Relaxed point defects in NaLiMgZn2Sn2S8 (P-4)

Each is one defect in a periodic cell, named by the atoms that it adds and removes. Nearby atoms may have rearranged, and its site needn't be the most stable one. Unless it was free, the lattice is the bulk crystal's, which may come from another functional.

Na in place of one S atom (Li4Mg4Na5S31Sn8Zn8, charge -2, atomic moments summing to 0.7 μB), relaxed in r2SCAN:
60
Lattice="10.8406 0 0 0 10.8406 0 0 0 11.8446" pbc="T T T"
Li 8.022 2.763 0.014
Li 3.009 3.029 0.205
S 1.445 1.588 1.613
S 9.462 9.444 1.604
S 6.716 1.485 1.709
S 9.46 4.017 1.651
S 6.806 6.917 1.705
S 3.983 9.358 1.658
S 1.274 6.812 1.805
S 4.2 4.131 1.911
Sn 2.711 0.063 3.016
Sn 8.141 0.051 3.013
Zn 0.014 2.773 3.075
Sn 8.139 5.449 3.087
Zn 5.414 8.183 3.125
Zn 10.787 8.194 3.101
Sn 2.704 5.488 3.217
Zn 5.448 2.725 3.266
S 9.604 1.328 4.444
S 1.206 9.66 4.447
S 9.583 6.771 4.514
S 6.721 9.606 4.479
S 4.088 1.315 4.56
S 1.239 4.123 4.571
S 6.759 4.14 4.578
S 4.137 6.855 4.598
Mg 8.202 8.241 5.903
Mg 2.674 8.347 5.906
Mg 2.624 2.699 6.028
Mg 8.18 2.658 5.951
S 6.824 6.752 7.133
S 6.743 1.174 7.207
S 4.116 9.756 7.234
S 4.148 4.193 7.301
S 1.447 6.743 7.303
S 9.61 9.618 7.348
S 9.477 4.098 7.361
S 1.2 1.45 7.606
Zn 8.158 5.576 8.606
Sn 5.154 7.901 8.559
Zn 2.723 0.064 8.738
Zn 3.265 6.042 8.661
Zn 7.922 10.617 8.686
Sn 5.624 2.755 8.837
Sn 0.1 8.148 8.761
Na 2.423 3.348 9.17
Sn 10.448 2.831 9.263
S 6.653 9.17 10.046
S 9.517 6.786 10.133
S 1.654 9.355 10.186
S 8.96 1.113 10.266
S 3.885 1.455 10.296
S 7.041 4.356 10.256
S 2.786 5.438 10.799
Na 0.233 5.216 11.648
Na 0.091 0.054 11.714
Na 5.274 5.636 11.739
Li 8.129 8.083 11.722
Li 2.539 7.708 11.805
Na 5.45 10.775 11.763

Na in place of one Zn atom (Li4Mg4Na5S32Sn8Zn7, charge -1), relaxed in r2SCAN:
60
Lattice="10.8406 0 0 0 10.8406 0 0 0 11.8446" pbc="T T T"
Na 5.422 5.424 0.003
Li 2.708 8.134 0.018
Li 8.115 8.135 0.016
Na 5.4 10.839 0
Na 10.775 10.813 0.002
S 1.586 1.307 1.49
S 9.274 4.088 1.497
S 6.802 1.416 1.722
S 4.034 3.995 1.726
S 1.435 6.867 1.738
S 6.758 6.929 1.684
S 4.089 9.312 1.682
S 9.405 9.381 1.737
Sn 8.094 5.438 3.016
Sn 2.76 10.807 3.018
Na 0.009 2.694 3.123
Zn 5.419 2.705 3.122
Zn 0.001 8.126 3.121
Sn 2.763 5.444 3.182
Zn 5.424 8.122 3.15
Sn 8.076 10.808 3.178
S 4.159 1.278 4.51
S 6.679 4.138 4.507
S 9.549 6.706 4.496
S 1.292 9.552 4.494
S 4.224 6.757 4.584
S 6.612 9.499 4.582
S 9.457 1.1 4.72
S 1.377 4.314 4.72
Mg 2.748 2.73 5.898
Mg 8.084 2.682 5.897
Mg 2.7 8.134 5.908
Mg 8.133 8.121 5.907
S 6.685 1.248 7.315
S 1.325 1.265 7.301
S 9.516 4.145 7.295
S 4.154 4.162 7.311
S 1.282 6.684 7.308
S 6.734 6.676 7.326
S 4.106 9.577 7.323
S 9.556 9.566 7.307
Sn 5.419 2.706 8.745
Sn 10.838 2.706 8.716
Zn 2.711 5.416 8.686
Zn 8.141 5.41 8.73
Sn 5.418 8.126 8.738
Zn 2.704 10.84 8.733
Zn 8.131 10.838 8.687
Sn 0 8.126 8.751
S 3.967 1.402 10.142
S 9.378 1.396 10.116
S 1.453 4.024 10.113
S 6.862 4.022 10.141
S 3.959 6.811 10.133
S 6.872 9.45 10.131
S 9.39 6.813 10.155
S 1.439 9.449 10.157
Li 2.761 2.726 11.825
Li 8.063 2.705 11.828
Na 0.054 5.453 11.843

Li in place of one S atom (Li5Mg4Na4S31Sn8Zn8, charge +1), loosely relaxed in r2SCAN:
60
Lattice="10.8406 0 0 0 10.8406 0 0 0 11.8446" pbc="T T T"
Na 0.029 0.013 0.027
Li 2.626 2.641 0.025
Na 5.275 10.763 0.022
Li 2.696 8.214 0.067
S 6.801 1.386 1.631
S 1.417 1.414 1.746
S 4.014 3.911 1.693
S 9.373 3.987 1.669
S 1.396 6.835 1.663
S 6.74 6.896 1.674
S 9.429 9.349 1.653
S 3.881 9.482 1.817
Zn 5.79 3.039 2.795
Sn 8.204 0.009 3.047
Zn 0.006 2.708 3.002
Zn 5.29 8.161 3.036
Sn 2.726 5.438 3.083
Sn 8.154 5.525 3.058
Zn 0.074 8.181 3.09
Sn 2.877 0.282 3.452
S 9.583 1.33 4.493
S 1.227 4.138 4.463
S 6.686 4.189 4.513
S 4.158 6.712 4.534
S 9.606 6.755 4.502
S 6.702 9.533 4.459
S 1.201 9.561 4.523
Li 5.315 0.075 5.809
Mg 2.579 8.094 5.824
Mg 8.175 2.772 5.86
Mg 8.156 8.132 5.903
Mg 2.496 2.833 6.011
S 4.102 4.161 7.242
S 6.7 6.68 7.247
S 1.224 1.244 7.284
S 6.738 1.328 7.279
S 9.546 4.185 7.296
S 1.245 6.654 7.289
S 4.01 9.539 7.273
S 9.525 9.603 7.289
Zn 2.64 0.019 8.712
Sn 5.37 2.746 8.738
Zn 2.667 5.431 8.687
Zn 8.119 5.449 8.684
Sn 5.413 8.109 8.7
Sn 10.816 8.133 8.72
Zn 8.136 10.808 8.715
Sn 10.794 2.714 8.752
S 3.945 1.388 10.099
S 9.356 1.38 10.141
S 1.451 4.006 10.12
S 6.834 4.057 10.104
S 9.347 6.836 10.122
S 3.917 6.852 10.084
S 1.427 9.449 10.117
S 6.797 9.483 10.098
Li 8.098 2.721 11.788
Na 5.339 5.444 11.803
Na 10.81 5.411 11.807
Li 8.056 8.149 11.803

Li in place of one S atom (Li5Mg4Na4S31Sn8Zn8, charge +3), relaxed in r2SCAN:
60
Lattice="10.8406 0 0 0 10.8406 0 0 0 11.8446" pbc="T T T"
Na 0.045 5.572 0.019
S 4.242 9.23 1.584
S 6.761 1.491 1.674
S 9.576 3.919 1.665
S 3.941 4.006 1.652
S 6.952 6.801 1.691
S 9.446 9.448 1.725
S 1.612 1.275 1.767
S 1.373 7.153 1.776
Sn 2.292 10.016 2.614
Zn 5.737 3.186 2.773
Sn 8.143 0.097 3.077
Zn 0.058 2.567 3.074
Sn 8.301 5.392 3.093
Sn 2.699 5.526 3.068
Zn 5.526 7.959 3.105
Zn 10.625 8.143 3.264
S 1.222 4.147 4.379
S 9.608 1.289 4.547
S 6.723 4.201 4.519
S 4.179 6.707 4.538
S 6.701 9.521 4.459
S 1.21 9.55 4.637
S 9.607 6.672 4.652
Mg 8.198 2.777 5.896
Mg 2.661 8.026 5.947
Mg 8.135 8.135 5.966
Li 5.433 10.787 5.998
Mg 2.244 3.214 6.32
S 1.191 1.321 7.322
S 6.765 1.359 7.304
S 9.557 4.214 7.307
S 4.144 4.266 7.278
S 1.255 6.632 7.334
S 6.674 6.693 7.268
S 3.988 9.544 7.339
S 9.573 9.609 7.272
Zn 2.596 0.063 8.725
Sn 5.384 2.789 8.739
Zn 8.113 5.467 8.689
Sn 5.422 8.114 8.746
Sn 10.807 8.13 8.746
Zn 8.147 10.805 8.699
Sn 10.729 2.746 8.819
Zn 2.683 5.44 8.762
S 3.933 1.427 10.063
S 6.857 4.069 10.11
S 3.964 6.811 10.125
S 9.346 6.838 10.137
S 1.401 9.483 10.144
S 6.836 9.48 10.107
S 9.278 1.404 10.156
S 1.41 4.039 10.172
Li 2.707 2.686 11.733
Li 2.76 8.144 11.674
Na 5.388 0.099 11.761
Na 10.801 0.111 11.818
Li 8.122 2.78 11.814
Na 5.434 5.473 11.823
Li 8.129 8.181 11.801

Li in place of one S atom (Li5Mg4Na4S31Sn8Zn8, charge -1), loosely relaxed in r2SCAN:
60
Lattice="10.8406 0 0 0 10.8406 0 0 0 11.8446" pbc="T T T"
Li 2.649 8.186 0.04
Li 2.707 2.568 0.597
S 1.323 6.814 1.644
S 9.504 9.51 1.591
S 6.742 1.484 1.657
S 9.529 3.99 1.71
S 6.811 6.913 1.664
S 4.019 9.447 1.692
S 4.031 4.061 1.787
S 1.252 1.454 1.955
Sn 8.121 0.048 3.026
Sn 8.13 5.437 3.039
Zn 10.789 8.184 3.029
Zn 5.413 8.154 3.08
Zn 5.427 2.712 3.161
Sn 2.642 5.482 3.165
Sn 2.709 10.839 3.171
Zn 10.77 2.78 3.298
S 6.676 4.179 4.503
S 4.137 6.784 4.54
S 9.556 6.77 4.461
S 1.224 9.517 4.533
S 6.677 9.569 4.459
S 4.168 1.313 4.578
S 9.522 1.289 4.554
S 1.256 4.182 4.643
Mg 8.11 2.744 5.937
Mg 2.707 8.212 5.945
Mg 8.086 8.151 5.867
Mg 2.727 2.718 6.001
S 6.822 1.216 7.198
S 9.46 4.254 7.218
S 1.381 6.587 7.234
S 9.618 9.476 7.226
S 6.601 6.781 7.271
S 1.183 1.456 7.413
S 3.963 9.711 7.437
S 4.173 3.889 7.622
Zn 3.15 5.705 8.402
Zn 8.248 0.022 8.559
Zn 8.048 5.45 8.605
Sn 10.803 7.965 8.678
Sn 5.424 8.289 8.748
Zn 2.357 10.819 8.854
Li 2.638 2.717 8.964
Sn 10.752 3.073 8.992
Sn 5.806 2.304 9.262
S 9.296 1.39 10.101
S 9.397 6.707 10.114
S 3.971 6.912 10.149
S 6.911 9.535 10.128
S 7.058 4.258 10.235
S 1.28 9.233 10.16
S 2.965 1.252 10.658
Na 0.193 5.158 11.587
Na 0.209 0.229 11.703
Na 5.205 0.193 11.652
Li 8.142 2.77 11.81
Na 5.382 5.436 11.821
Li 8.184 8.151 11.778

Li in place of one S atom (Li5Mg4Na4S31Sn8Zn8, charge -3), relaxed in r2SCAN:
60
Lattice="10.8406 0 0 0 10.8406 0 0 0 11.8446" pbc="T T T"
Li 2.752 3.075 0.289
S 9.557 9.542 1.532
S 6.727 1.494 1.614
S 6.803 6.933 1.626
S 3.973 9.426 1.646
S 9.492 4.021 1.703
S 1.377 1.639 1.822
S 1.27 6.806 1.804
S 4.175 4.117 1.897
Sn 8.166 0.087 2.941
Sn 8.127 5.489 3.046
Zn 5.417 8.216 3.049
Sn 2.724 0.093 3.076
Zn 10.799 8.25 3.064
Zn 5.476 2.712 3.21
Zn -0.001 2.83 3.243
Sn 2.714 5.493 3.22
S 6.738 9.622 4.392
S 9.555 1.329 4.473
S 6.75 4.167 4.526
S 9.554 6.834 4.465
S 1.235 9.636 4.482
S 4.159 1.328 4.58
S 4.167 6.882 4.559
S 1.309 4.178 4.67
Mg 2.718 8.338 5.938
Mg 8.151 8.265 5.887
Mg 8.168 2.72 5.964
Mg 2.742 2.724 6.11
S 6.756 6.807 7.137
S 6.845 1.201 7.202
S 9.52 4.194 7.253
S 1.521 6.653 7.267
S 9.651 9.543 7.318
S 4.069 9.77 7.331
S 1.168 1.417 7.42
S 4.215 3.958 7.622
Zn 8.103 5.521 8.528
Zn 3.266 5.872 8.676
Sn 5.146 7.928 8.674
Sn 0.072 7.998 8.687
Zn 8.049 10.704 8.683
Zn 2.54 0.048 8.757
Sn 10.712 2.926 9.074
Sn 5.743 2.385 9.194
Li 2.713 3.254 9.369
S 9.45 6.758 10.081
S 1.557 9.151 10.13
S 6.667 9.334 10.068
S 9.207 1.217 10.182
S 7.069 4.341 10.194
S 2.982 1.323 10.612
S 2.74 5.321 10.813
Na 0.416 0.218 11.607
Na 5.167 0.153 11.589
Na 0.17 5.22 11.608
Na 5.275 5.543 11.682
Li 2.5 7.602 11.744
Li 8.146 8.204 11.67
Li 8.122 2.778 11.753

Li in place of one S atom (Li5Mg4Na4S31Sn8Zn8, charge +2, atomic moments summing to 0.6 μB), relaxed in r2SCAN:
60
Lattice="10.8406 0 0 0 10.8406 0 0 0 11.8446" pbc="T T T"
S 6.784 1.391 1.647
S 1.391 1.43 1.688
S 4.017 3.899 1.694
S 9.398 3.965 1.669
S 1.394 6.858 1.652
S 6.804 6.867 1.668
S 3.976 9.342 1.694
S 9.438 9.357 1.665
Zn 5.835 3.097 2.782
Sn 8.196 0.014 3.045
Zn 10.814 2.69 3.04
Sn 2.732 5.444 3.055
Sn 8.204 5.511 3.069
Zn 0.028 8.127 3.077
Zn 5.367 8.077 3.054
Sn 2.696 10.819 3.128
S 1.216 4.148 4.414
S 6.689 9.522 4.445
S 9.588 1.304 4.508
S 6.716 4.213 4.522
S 4.163 6.698 4.528
S 9.63 6.755 4.533
S 1.186 9.531 4.542
Mg 8.191 2.779 5.869
Mg 2.61 8.059 5.858
Mg 8.153 8.14 5.91
Li 5.406 10.834 5.932
Mg 2.272 3.178 6.302
S 1.205 1.292 7.3
S 6.757 1.361 7.301
S 9.558 4.188 7.312
S 4.147 4.257 7.293
S 1.252 6.642 7.304
S 6.699 6.694 7.25
S 3.994 9.536 7.291
S 9.539 9.613 7.272
Zn 2.621 0.045 8.705
Zn 2.681 5.473 8.747
Zn 8.118 5.464 8.684
Sn 5.415 8.11 8.714
Sn 10.806 8.134 8.714
Zn 8.136 10.804 8.704
Sn 10.749 2.712 8.807
Sn 5.378 2.772 8.756
S 3.937 1.403 10.083
S 1.437 4.018 10.132
S 6.853 4.07 10.114
S 9.348 6.845 10.119
S 3.939 6.86 10.125
S 1.42 9.456 10.098
S 6.813 9.479 10.09
S 9.314 1.373 10.165
Li 2.667 2.676 11.803
Li 8.08 2.728 11.797
Na 5.361 5.442 11.817
Na 10.799 5.424 11.809
Li 2.651 8.153 11.793
Li 8.075 8.156 11.788
Na 5.311 10.805 11.812
Na 10.832 10.827 11.824

Li in place of one S atom (Li5Mg4Na4S31Sn8Zn8, charge -2, atomic moments summing to 0.7 μB), relaxed in r2SCAN:
60
Lattice="10.8406 0 0 0 10.8406 0 0 0 11.8446" pbc="T T T"
Li 2.913 3.046 0.162
S 1.423 1.576 1.62
S 9.447 9.439 1.608
S 6.722 1.478 1.695
S 9.45 4.016 1.665
S 6.782 6.898 1.69
S 3.975 9.356 1.658
S 1.268 6.804 1.793
S 4.167 4.096 1.897
Sn 2.705 0.062 3.013
Sn 8.134 0.051 3.022
Zn 0.007 2.769 3.086
Sn 8.123 5.452 3.089
Zn 5.413 8.182 3.115
Zn 10.786 8.194 3.097
Sn 2.7 5.477 3.206
Zn 5.452 2.717 3.253
S 9.6 1.326 4.456
S 9.572 6.777 4.511
S 6.708 9.605 4.481
S 1.211 9.652 4.452
S 4.088 1.312 4.557
S 1.235 4.129 4.575
S 6.754 4.13 4.58
S 4.135 6.845 4.588
Mg 8.185 8.241 5.913
Mg 2.691 8.35 5.905
Mg 2.64 2.718 6.019
Mg 8.206 2.684 5.975
S 6.758 1.188 7.203
S 6.815 6.76 7.17
S 1.44 6.757 7.29
S 9.611 9.627 7.345
S 4.135 9.739 7.255
S 4.111 4.146 7.39
S 9.521 4.13 7.367
S 1.272 1.505 7.636
Zn 8.178 5.572 8.615
Sn 5.139 7.885 8.623
Zn 2.749 0.056 8.745
Zn 3.207 5.981 8.653
Sn 0.099 8.16 8.746
Zn 7.966 10.677 8.711
Sn 5.663 2.743 8.88
Li 2.613 3.277 9.14
Sn 10.604 2.904 9.249
S 9.516 6.823 10.132
S 6.658 9.233 10.051
S 9.06 1.189 10.239
S 1.659 9.338 10.178
S 3.81 1.523 10.284
S 7.04 4.392 10.282
S 2.725 5.29 10.748
Na 0.187 5.207 11.644
Na 0.09 0.028 11.715
Na 5.209 5.607 11.737
Li 2.497 7.621 11.736
Li 8.097 8.104 11.72
Na 5.382 10.815 11.75
Li 8.05 2.77 11.837

Mg in place of one S atom (Li4Mg5Na4S31Sn8Zn8, charge +2), relaxed in r2SCAN:
60
Lattice="10.8406 0 0 0 10.8406 0 0 0 11.8446" pbc="T T T"
Li 2.698 8.208 0.05
Na 5.292 10.779 0.009
Na 0.092 0.077 0.071
Li 2.673 2.638 0.058
S 1.397 6.85 1.643
S 9.458 9.376 1.646
S 6.773 1.395 1.668
S 4.042 3.943 1.679
S 9.452 3.904 1.682
S 6.845 6.837 1.666
S 3.981 9.381 1.779
S 1.573 1.361 1.851
Zn 5.804 3.094 2.806
Sn 8.239 0.037 3.027
Zn 0.082 2.645 3.045
Zn 5.358 8.04 3.005
Sn 2.736 5.455 3.056
Sn 8.255 5.475 3.062
Zn 0.099 8.191 3.077
Sn 2.988 0.092 3.444
S 1.217 4.178 4.435
S 6.735 9.498 4.444
S 9.617 1.289 4.522
S 6.738 4.203 4.524
S 4.181 6.682 4.537
S 9.659 6.768 4.5
S 1.242 9.536 4.546
Mg 5.149 0.064 5.642
Mg 8.197 2.753 5.849
Mg 2.564 8.009 5.834
Mg 8.197 8.1 5.917
Mg 2.319 3.108 6.231
S 6.66 1.3 7.206
S 6.705 6.676 7.242
S 1.216 1.275 7.292
S 4.129 4.243 7.29
S 9.548 4.152 7.311
S 1.239 6.621 7.337
S 3.982 9.51 7.279
S 9.553 9.599 7.272
Zn 2.599 0.043 8.726
Sn 5.347 2.754 8.744
Zn 8.124 5.439 8.677
Sn 5.438 8.084 8.72
Sn 10.811 8.131 8.742
Zn 8.147 10.767 8.689
Sn 10.766 2.696 8.804
Zn 2.666 5.449 8.768
S 9.325 1.334 10.146
S 3.939 1.379 10.089
S 6.862 4.014 10.083
S 9.329 6.833 10.12
S 3.933 6.87 10.12
S 1.418 9.461 10.127
S 6.8 9.494 10.083
S 1.444 3.978 10.158
Li 8.097 2.696 11.81
Na 5.399 5.442 11.782
Na 10.793 5.415 11.81
Li 8.085 8.168 11.801

Mg in place of one S atom (Li4Mg5Na4S31Sn8Zn8, charge +4), loosely relaxed in r2SCAN:
60
Lattice="10.8406 0 0 0 10.8406 0 0 0 11.8446" pbc="T T T"
S 4.166 9.317 1.648
S 1.515 1.373 1.721
S 6.751 1.427 1.702
S 3.978 3.942 1.66
S 9.483 3.921 1.654
S 6.905 6.863 1.674
S 1.393 7.025 1.72
S 9.498 9.409 1.711
Sn 2.255 10.204 2.656
Zn 5.766 3.147 2.795
Sn 8.22 0.085 3.039
Sn 2.705 5.461 3.039
Zn 10.835 2.634 3.071
Sn 8.245 5.431 3.061
Zn 5.417 7.936 3.071
Zn 10.72 8.072 3.199
S 1.206 4.144 4.375
S 6.763 9.461 4.437
S 6.712 4.218 4.523
S 4.17 6.664 4.529
S 9.62 1.284 4.551
S 9.643 6.637 4.596
S 1.188 9.55 4.626
Mg 8.247 2.84 5.847
Mg 2.645 8 5.88
Mg 8.225 8.057 5.964
Mg 5.631 10.652 6.137
Mg 2.186 3.257 6.346
S 6.686 6.673 7.243
S 1.179 1.316 7.31
S 6.823 1.429 7.331
S 9.59 4.223 7.314
S 4.136 4.286 7.255
S 1.26 6.642 7.315
S 9.585 9.604 7.262
S 3.984 9.501 7.353
Zn 2.56 0.108 8.735
Zn 8.137 5.471 8.684
Sn 10.833 8.13 8.747
Zn 8.222 10.778 8.734
Sn 10.731 2.737 8.832
Sn 5.346 2.857 8.763
Zn 2.669 5.454 8.751
Sn 5.458 8.033 8.787
S 3.954 1.414 10.052
S 6.866 4.088 10.106
S 3.951 6.796 10.145
S 9.356 6.849 10.123
S 1.444 9.469 10.129
S 6.84 9.48 10.086
S 9.273 1.411 10.175
S 1.428 4.029 10.155
Li 2.724 2.692 11.726
Li 2.734 8.124 11.732
Na 5.388 0.061 11.757
Na 10.808 0.067 11.776
Li 8.068 2.758 11.825
Na 0.001 5.503 11.841
Na 5.425 5.451 11.843
Li 8.141 8.182 11.791

Mg in place of one S atom (Li4Mg5Na4S31Sn8Zn8, charge -2), loosely relaxed in r2SCAN:
60
Lattice="10.8406 0 0 0 10.8406 0 0 0 11.8446" pbc="T T T"
Li 2.725 8.189 0.015
Li 2.738 2.632 0.529
S 6.772 1.48 1.63
S 9.596 4.008 1.625
S 1.381 6.846 1.644
S 6.854 6.877 1.565
S 9.56 9.497 1.572
S 4.104 4.08 1.729
S 4.058 9.472 1.668
S 1.329 1.478 1.95
Sn 8.178 0.047 2.98
Sn 8.186 5.437 2.968
Zn 5.465 8.135 2.992
Zn 0.006 8.183 3.031
Zn 5.437 2.72 3.12
Sn 2.715 5.485 3.121
Sn 2.761 0.002 3.178
Zn 10.825 2.826 3.259
S 6.71 4.183 4.422
S 9.579 6.771 4.423
S 6.722 9.551 4.38
S 9.554 1.322 4.497
S 4.197 6.803 4.488
S 1.287 9.5 4.535
S 4.192 1.344 4.58
S 1.34 4.191 4.614
Mg 8.099 8.144 5.83
Mg 8.08 2.728 5.878
Mg 2.728 8.126 5.978
Mg 2.765 2.724 6.071
S 6.904 1.087 7.114
S 9.397 4.283 7.104
S 6.524 6.829 7.182
S 9.661 9.43 7.178
S 1.512 6.528 7.35
S 3.924 9.738 7.395
S 1.151 1.607 7.576
S 4.261 3.807 7.678
Zn 7.979 5.537 8.459
Zn 8.258 10.735 8.542
Sn 10.829 7.889 8.619
Sn 5.354 8.293 8.724
Zn 2.285 10.779 8.801
Sn 5.775 2.191 9.092
Mg 2.477 2.927 9.196
Sn 10.207 3.203 9.24
Zn 2.638 5.465 9.271
S 9.367 6.665 10.037
S 7.254 4.058 10.054
S 1.268 9.17 10.135
S 6.898 9.494 10.063
S 9.248 1.096 10.208
S 4.121 6.982 10.272
S 2.975 1.137 10.686
Na 0.4 5.244 11.482
Na 5.288 0.165 11.609
Na 0.345 0.202 11.711
Na 5.569 5.281 11.657
Li 8.22 8.162 11.694
Li 8.213 2.635 11.811

Mg in place of one S atom (Li4Mg5Na4S31Sn8Zn8, charge -4), loosely relaxed in r2SCAN:
60
Lattice="10.8406 0 0 0 10.8406 0 0 0 11.8446" pbc="T T T"
Li 2.709 8.264 0.094
Li 2.137 2.75 0.575
S 10.556 3.247 0.816
S 6.803 1.592 1.62
S 6.923 6.813 1.572
S 9.545 9.551 1.589
S 3.937 3.995 1.681
S 1.332 6.92 1.677
S 4.215 9.367 1.706
S 1.541 1.092 2.103
Sn 8.401 5.153 2.881
Sn 8.156 0.099 2.974
Zn 0.113 2.711 3.002
Zn 5.619 8.004 2.984
Sn 2.679 5.489 3.09
Zn 10.787 8.214 3.128
Zn 5.4 2.8 3.15
Sn 2.983 10.633 3.349
S 9.52 1.459 4.413
S 6.726 9.567 4.383
S 1.32 4.116 4.528
S 6.56 4.25 4.475
S 4.176 6.774 4.484
S 9.572 6.825 4.475
S 4.312 1.323 4.657
S 1.353 9.414 4.657
Mg 7.95 2.797 5.801
Mg 8.101 8.128 5.803
Mg 2.788 2.711 6.023
Mg 2.754 8.04 6.053
S 6.844 1.12 7.085
S 9.307 4.305 7.06
S 6.491 6.889 7.227
S 9.617 9.461 7.174
S 1.457 6.543 7.428
S 1.179 1.61 7.531
S 3.88 9.719 7.471
S 4.233 3.847 7.67
Zn 7.945 5.542 8.457
Zn 8.188 10.758 8.483
Sn 10.793 7.972 8.654
Sn 5.343 8.326 8.803
Zn 2.262 0.005 8.866
Sn 5.741 2.23 9.082
Mg 2.436 2.971 9.17
Sn 10.18 3.263 9.205
Zn 2.602 5.489 9.334
S 9.303 6.735 10.031
S 9.233 1.117 10.061
S 7.222 4.086 10.081
S 6.858 9.582 10.114
S 1.191 9.264 10.207
S 4.093 7.008 10.333
S 2.929 1.248 10.718
Na 0.436 5.419 11.412
Na 5.214 0.279 11.688
Na 0.233 0.438 11.773
Li 8.403 2.622 11.784
Na 5.534 5.276 11.758
Li 8.132 8.174 11.804

Mg in place of one S atom (Li4Mg5Na4S31Sn8Zn8, charge +3, atomic moments summing to 0.5 μB), loosely relaxed in r2SCAN:
60
Lattice="10.8406 0 0 0 10.8406 0 0 0 11.8446" pbc="T T T"
Na 0.063 0.057 0.01
S 1.41 6.88 1.646
S 6.757 1.402 1.681
S 4.034 3.926 1.679
S 9.45 3.914 1.666
S 6.871 6.853 1.661
S 4.024 9.311 1.728
S 9.476 9.387 1.655
S 1.505 1.41 1.781
Zn 5.837 3.146 2.791
Sn 8.246 0.058 3.014
Sn 2.733 5.447 3.043
Zn 5.387 7.982 3.035
Zn 0.027 2.672 3.068
Sn 8.272 5.484 3.052
Zn 0.055 8.144 3.072
Sn 2.751 10.748 3.188
S 1.208 4.18 4.415
S 6.749 9.473 4.419
S 9.616 1.287 4.532
S 6.756 4.237 4.524
S 4.178 6.664 4.539
S 9.675 6.754 4.518
S 1.197 9.521 4.587
Mg 8.219 2.791 5.848
Mg 2.586 7.983 5.85
Mg 8.209 8.085 5.93
Mg 5.391 10.765 5.892
Mg 2.218 3.233 6.331
S 6.698 6.674 7.24
S 1.199 1.298 7.294
S 6.734 1.354 7.274
S 9.567 4.178 7.314
S 4.139 4.263 7.29
S 1.244 6.614 7.336
S 3.965 9.494 7.31
S 9.561 9.602 7.264
Zn 2.569 0.072 8.728
Zn 8.124 5.442 8.679
Sn 5.45 8.06 8.747
Sn 10.802 8.122 8.734
Zn 8.178 10.762 8.713
Sn 10.741 2.704 8.821
Sn 5.34 2.792 8.771
Zn 2.673 5.456 8.777
S 3.94 1.378 10.081
S 6.862 4.041 10.101
S 3.943 6.849 10.142
S 9.331 6.833 10.12
S 1.418 9.453 10.109
S 6.811 9.489 10.084
S 9.309 1.349 10.168
S 1.436 3.992 10.153
Li 2.699 2.673 11.824
Li 8.075 2.707 11.807
Na 5.409 5.446 11.816
Na 10.805 5.436 11.814
Li 2.664 8.168 11.791
Li 8.107 8.177 11.781
Na 5.314 10.796 11.83

Mg in place of one S atom (Li4Mg5Na4S31Sn8Zn8, charge -1, atomic moments summing to 0.5 μB), loosely relaxed in r2SCAN:
60
Lattice="10.8406 0 0 0 10.8406 0 0 0 11.8446" pbc="T T T"
Li 2.72 8.145 0.038
Li 2.759 2.56 0.625
S 6.777 1.475 1.637
S 1.368 6.833 1.644
S 6.846 6.904 1.602
S 9.55 9.5 1.579
S 9.574 4.007 1.652
S 4.096 4.078 1.732
S 4.04 9.463 1.682
S 1.287 1.45 1.972
Sn 8.166 0.038 3
Sn 8.169 5.445 2.992
Zn 5.456 8.153 3.028
Zn 10.833 8.182 3.035
Zn 5.451 2.72 3.125
Sn 2.706 5.479 3.125
Sn 2.741 10.834 3.192
Zn 10.795 2.814 3.275
S 9.584 6.758 4.442
S 6.696 9.575 4.418
S 9.545 1.307 4.524
S 6.709 4.18 4.453
S 4.192 6.787 4.497
S 1.269 9.495 4.55
S 4.207 1.326 4.573
S 1.306 4.201 4.61
Mg 8.097 8.147 5.817
Mg 8.093 2.725 5.891
Mg 2.751 2.73 5.985
Mg 2.743 8.143 5.951
S 6.846 1.154 7.156
S 9.441 4.246 7.156
S 6.576 6.793 7.198
S 9.637 9.46 7.18
S 1.427 6.56 7.276
S 3.963 9.703 7.409
S 1.212 1.532 7.508
S 4.2 3.9 7.628
Zn 8.021 5.509 8.503
Zn 8.217 10.751 8.534
Sn 10.804 7.934 8.633
Sn 5.389 8.248 8.724
Zn 2.864 5.524 8.808
Zn 2.343 10.736 8.816
Mg 2.54 2.87 9.131
Sn 10.424 3.091 9.124
Sn 5.814 2.262 9.165
S 7.22 4.118 10.118
S 9.363 6.702 10.056
S 1.297 9.16 10.143
S 6.876 9.5 10.09
S 9.249 1.166 10.153
S 4.068 6.9 10.208
S 2.932 1.171 10.693
Na 0.292 5.247 11.519
Na 5.249 0.18 11.636
Na 0.312 0.188 11.709
Na 5.56 5.334 11.72
Li 8.214 8.181 11.742
Li 8.211 2.667 11.827
